Relaxed structures: P-3m1 CaMg2Sb2(0001) on F-43m InSb(111)A

4 cells of CaMg2Sb2(0001) on 4 of InSb(111)A, with [1-210] along [10-1]; the film is strained by −0.8% and −0.8% in the plane and +0.5% along its normal. The learned potential PET-MAD placed the film on the substrate, for up to three pairs of terminations. DFT then relaxed up to 6 Å on each side of the interface, with the rest of the substrate held and the rest of the film rigid, and the same atoms of each slab alone.

The interface (12 Ca, 24 In, 24 Mg and 48 Sb atoms), relaxed in r2SCAN+rVV10:
108
Lattice="9.2313 0 0 -4.6157 7.9946 0 0 0 60.48" pbc="T T F"
In 9.188 0.015 7.867
Sb -2.288 3.994 10.4
Sb 2.289 3.996 10.406
Sb 0.003 7.962 10.402
Sb 4.62 7.984 10.805
In -0.002 5.319 11.448
In 2.422 1.385 11.463
In 6.815 1.385 11.462
In 4.617 5.19 11.46
Sb 2.308 1.332 14.315
Sb 6.923 1.332 14.315
Sb 0 5.33 14.315
Sb 4.616 5.33 14.315
In 0 2.665 15.258
In 4.616 2.665 15.258
In -2.308 6.662 15.258
In 2.308 6.662 15.258
Sb 0 2.665 18.084
Sb 4.616 2.665 18.084
Sb -2.308 6.662 18.084
Sb 2.308 6.662 18.084
In 0 0 19.026
In 4.616 0 19.026
In -2.308 3.997 19.026
In 2.308 3.997 19.026
Sb 0 0 21.853
Sb 4.616 0 21.853
Sb -2.308 3.997 21.853
Sb 2.308 3.997 21.853
In 2.308 1.332 22.795
In 6.923 1.332 22.795
In 0 5.33 22.795
In 4.616 5.33 22.795
Sb 2.301 1.343 25.609
Sb 6.941 1.34 25.611
Sb -0.004 5.348 25.64
Sb 4.619 5.35 25.608
In 4.621 2.676 26.486
In 0.006 2.687 26.566
In -2.311 6.68 26.575
In 2.309 6.672 26.556
Sb 4.631 2.646 29.318
Sb 0.01 2.309 29.366
Sb 2.59 6.795 29.361
Sb -2.691 6.868 29.373
In -2.149 4.107 29.964
In 2.165 4.059 29.976
In -0.03 7.795 29.962
Mg -0.001 2.546 32.229
Mg 4.62 2.686 32.24
Mg -2.437 6.762 32.23
Mg 2.442 6.766 32.221
Sb -2.282 4.038 33.028
Sb 2.285 4.039 33.024
Sb 0.002 7.987 33.025
Sb 0.002 0.029 33.338
Ca 0.001 5.356 34.933
Ca 2.31 1.357 34.974
Ca 6.926 1.357 34.976
Ca 4.619 5.358 34.974
Sb 0.003 2.702 36.816
Sb 4.618 2.691 36.797
Sb -2.296 6.683 36.817
Sb 2.3 6.682 36.816
Mg 0.002 0.026 37.752
Mg 4.618 0.026 37.752
Mg -2.306 4.023 37.752
Mg 2.31 4.023 37.752
Mg 0.002 2.691 39.725
Mg 4.618 2.691 39.725
Mg -2.306 6.688 39.725
Mg 2.31 6.688 39.725
Sb 0.002 0.026 40.663
Sb 4.618 0.026 40.663
Sb -2.305 4.023 40.663
Sb 2.31 4.023 40.663
Ca 2.31 1.359 42.528
Ca 6.926 1.359 42.528
Ca 0.002 5.356 42.528
Ca 4.618 5.356 42.528
Sb 0.002 2.691 44.393
Sb 4.618 2.691 44.393
Sb -2.306 6.688 44.393
Sb 2.31 6.688 44.393
Mg 0.002 0.026 45.331
Mg 4.618 0.026 45.331
Mg -2.306 4.023 45.331
Mg 2.31 4.023 45.331
Mg 0.002 2.691 47.304
Mg 4.618 2.691 47.304
Mg -2.306 6.688 47.304
Mg 2.31 6.688 47.304
Sb 0.002 0.026 48.242
Sb 4.618 0.026 48.242
Sb -2.305 4.023 48.242
Sb 2.31 4.023 48.242
Ca 2.31 1.363 50.081
Ca 6.926 1.363 50.081
Ca 0.002 5.36 50.081
Ca 4.618 5.36 50.081
Sb -0.001 2.691 52.043
Sb 4.615 2.691 52.043
Sb -2.309 6.689 52.043
Sb 2.307 6.689 52.043
Mg -0.003 0.026 52.663
Mg 4.613 0.026 52.663
Mg -2.311 4.023 52.663
Mg 2.305 4.023 52.663

The strained slab of P-3m1 CaMg2Sb2(0001) alone (12 Ca, 24 Mg and 24 Sb atoms), relaxed in r2SCAN+rVV10:
60
Lattice="9.2313 0 0 -4.6157 7.9946 0 0 0 33.6" pbc="T T F"
Mg 0.004 2.698 6.666
Mg 4.618 2.697 6.667
Mg -2.304 6.694 6.666
Mg 2.311 6.694 6.665
Sb 0.004 0.032 7.287
Sb 4.62 0.031 7.29
Sb -2.304 4.029 7.289
Sb 2.311 4.03 7.289
Ca 2.314 1.358 9.249
Ca 6.931 1.358 9.249
Ca 4.622 5.357 9.249
Ca 0.008 5.356 9.251
Sb 0.005 2.69 11.091
Sb 4.621 2.69 11.091
Sb -2.303 6.688 11.09
Sb 2.313 6.688 11.091
Mg 0.004 0.027 12.024
Mg 4.62 0.027 12.024
Mg -2.304 4.024 12.024
Mg 2.312 4.024 12.024
Mg 0.004 2.692 13.996
Mg 4.62 2.692 13.996
Mg -2.303 6.689 13.996
Mg 2.312 6.689 13.996
Sb 0.005 0.027 14.935
Sb 4.62 0.027 14.935
Sb -2.303 4.024 14.935
Sb 2.312 4.024 14.935
Ca 2.312 1.359 16.8
Ca 6.928 1.359 16.8
Ca 0.004 5.356 16.8
Ca 4.62 5.356 16.8
Sb 0.004 2.692 18.664
Sb 4.62 2.692 18.664
Sb -2.303 6.689 18.664
Sb 2.312 6.689 18.664
Mg 0.004 0.027 19.603
Mg 4.62 0.027 19.603
Mg -2.304 4.024 19.603
Mg 2.312 4.024 19.603
Mg 0.004 2.692 21.575
Mg 4.62 2.692 21.575
Mg -2.303 6.689 21.575
Mg 2.312 6.689 21.575
Sb 0.005 0.027 22.514
Sb 4.62 0.027 22.514
Sb -2.303 4.024 22.514
Sb 2.312 4.024 22.514
Ca 2.312 1.363 24.352
Ca 6.928 1.363 24.352
Ca 0.005 5.36 24.352
Ca 4.62 5.36 24.352
Sb 0.001 2.692 26.315
Sb 4.617 2.692 26.315
Sb -2.307 6.689 26.315
Sb 2.309 6.689 26.315
Mg -0.001 0.027 26.935
Mg 4.615 0.027 26.935
Mg -2.309 4.024 26.935
Mg 2.307 4.024 26.935

The interface (12 Ca, 24 In, 24 Mg and 48 Sb atoms), relaxed in r2SCAN+rVV10:
108
Lattice="9.2313 0 0 -4.6157 7.9946 0 0 0 57.6" pbc="T T F"
Sb 4.703 0.044 7.213
Sb 9.156 0.042 7.217
Sb 6.927 3.902 7.214
In 2.316 0.722 8.504
In 6.93 1.331 8.51
In -0.515 5.628 8.5
In 5.147 5.63 8.506
Sb 2.31 1.347 11.26
Sb 6.924 1.331 11.324
Sb 0.013 5.321 11.261
Sb 4.603 5.32 11.261
In 0 2.665 12.219
In 4.616 2.665 12.219
In -2.308 6.662 12.219
In 2.308 6.662 12.219
Sb 0 2.665 15.045
Sb 4.616 2.665 15.045
Sb -2.308 6.662 15.045
Sb 2.308 6.662 15.045
In 0 0 15.987
In 4.616 0 15.987
In -2.308 3.997 15.987
In 2.308 3.997 15.987
Sb 0 0 18.814
Sb 4.616 0 18.814
Sb -2.308 3.997 18.814
Sb 2.308 3.997 18.814
In 2.308 1.332 19.756
In 6.923 1.332 19.756
In 0 5.33 19.756
In 4.616 5.33 19.756
Sb 2.308 1.332 22.582
Sb 6.923 1.332 22.582
Sb 0 5.33 22.582
Sb 4.616 5.33 22.582
In -0.007 2.639 23.415
In 4.619 2.646 23.496
In 2.313 6.691 23.516
In -2.314 6.663 23.637
Sb 0.174 2.622 26.175
Sb 5.037 2.489 26.298
Sb 2.383 6.683 26.351
Sb -2.294 6.458 26.621
In 2.66 3.831 26.712
In 0.047 0.077 27.433
In -0.021 7.923 27.492
In -2.01 3.736 27.757
Sb 1.396 4.709 29.078
Mg -2.656 6.812 29.87
Mg -0.684 3.165 30.224
Mg 3.922 3.344 30.171
Mg 1.921 7.024 30.413
Sb 8.922 0.393 30.613
Sb 4.146 0.497 30.552
Sb 6.288 4.452 31.317
Sb 1.79 4.365 31.86
Ca 1.769 1.54 32.95
Ca 6.337 1.78 32.974
Ca -0.674 5.756 33.062
Ca 4.182 5.825 33.116
Sb -0.556 3.041 34.886
Sb 4.054 3.048 34.891
Sb -2.849 7.08 34.938
Sb 1.748 7.088 34.869
Mg 4.061 0.401 35.839
Mg 8.677 0.401 35.839
Mg 1.753 4.398 35.839
Mg 6.369 4.398 35.839
Mg -0.555 3.065 37.811
Mg 4.061 3.065 37.811
Mg -2.863 7.063 37.811
Mg 1.753 7.063 37.811
Sb 4.061 0.401 38.75
Sb 8.677 0.401 38.75
Sb 1.753 4.398 38.75
Sb 6.369 4.398 38.75
Ca 1.753 1.733 40.614
Ca 6.369 1.733 40.614
Ca -0.555 5.73 40.614
Ca 4.061 5.73 40.614
Sb -0.555 3.066 42.479
Sb 4.061 3.066 42.479
Sb -2.862 7.063 42.479
Sb 1.753 7.063 42.479
Mg 4.061 0.401 43.418
Mg 8.677 0.401 43.418
Mg 1.753 4.398 43.418
Mg 6.369 4.398 43.418
Mg -0.555 3.065 45.39
Mg 4.061 3.065 45.39
Mg -2.863 7.063 45.39
Mg 1.753 7.063 45.39
Sb 4.061 0.401 46.329
Sb 8.677 0.401 46.329
Sb 1.753 4.398 46.329
Sb 6.369 4.398 46.329
Ca 1.754 1.737 48.167
Ca 6.369 1.737 48.167
Ca -0.554 5.734 48.167
Ca 4.061 5.734 48.167
Sb -0.558 3.066 50.129
Sb 4.058 3.066 50.129
Sb -2.865 7.063 50.129
Sb 1.75 7.063 50.129
Mg 4.056 0.401 50.749
Mg 8.672 0.401 50.749
Mg 1.748 4.398 50.749
Mg 6.364 4.398 50.749
